MgYSiGe2 (P3m1)

This crystal was derived from MgYGaGe2 (P3m1; itself a constructed crystal) by replacing Ga by Si.

r2SCAN: meta-GGA DFT (our DFT code), gave the structure
HSE06: hybrid DFT (our DFT code), relaxed for itself

Computing times, on virtual CPUs of a shared AMD EPYC server
Method | k-points | One run
r2SCAN (our DFT code) | 10×10×5 | 52 s on 1 CPU
MS-B86bl (VASP) | 10×10×5 | not given
r2SCAN+SOC (our DFT code) | 10×10×5 | 98 s on 1 CPU
HSE06 (our DFT code) | 8×8×4 | 75 s on 2 CPUs
One run is the wall time to compute the 5-atom cell from scratch, at fixed geometry with those k-points, plus any analysis of its bands, orbitals and charges, which differs between methods.

The plasma energy is the unscreened one, from the bands' slopes on the Fermi surface, which was sampled on a fine grid of its own, and not on the k-mesh. It is not the plasmon's energy, which is shifted by transitions between bands. Among metals that have been measured, Drude fits to optical data mostly come within 10% of such values for simple and noble metals. They are up to about 40% lower for transition metals and their compounds, and lower still for strongly correlated ones. The mean over directions is a root mean square, and can be far from the value in any one direction: here the values in the basal plane and along c differ by a factor of up to 5.4. In so anisotropic a metal, the value for the direction that conducts least is rough, and can be off twofold or more. The product ρλ of resistivity and mean free path follows from the Fermi surface alone, which was sampled on a fine grid of its own, and not on the k-mesh. It assumes one mean free path λ for all electrons, and gives neither ρ nor λ by itself. The smaller it is, the less resistivity a thin film's or wire's surfaces add. As a guide to real films it is rough: among metals that have been measured, fits to resistivity against thickness match it for some, and are larger for most, at times tenfold. The mean over directions is a harmonic one, and can be far from the value in any one direction: here the values in the basal plane and along c differ more than tenfold. HSE06 tends to make a metal's bands too wide and its moments too large, so a GGA is often nearer to measurement.

The crystal is trigonal (P3m1). Its primitive cell in extended XYZ format, in Å:
5
Lattice="4.3359 0 0 -2.168 3.755 0 0 0 6.5855" pbc="T T T"
Mg 0 2.503 2.307
Si 2.168 1.252 4.189
Ge 0 2.503 4.906
Ge 2.168 1.252 1.638
Y 0 0 6.569

At 0 K, PBEsol in our DFT code finds an imaginary vibration in a supercell of 320 atoms, which may only come from too few k-points.

Method | Formation energy (eV/atom) | Volume per atom (Å³) | Drude plasma energy (mean over directions), in eV | Resistivity times mean free path, ρλ (mean over directions), in 10⁻¹⁶ Ω m²
r2SCAN | −0.325 | 21.44 | 4.27 | 22.0
HSE06 | −0.294 | 21.46 | n/a | n/a

It has no band gap in r2SCAN. It has none in HSE06 either.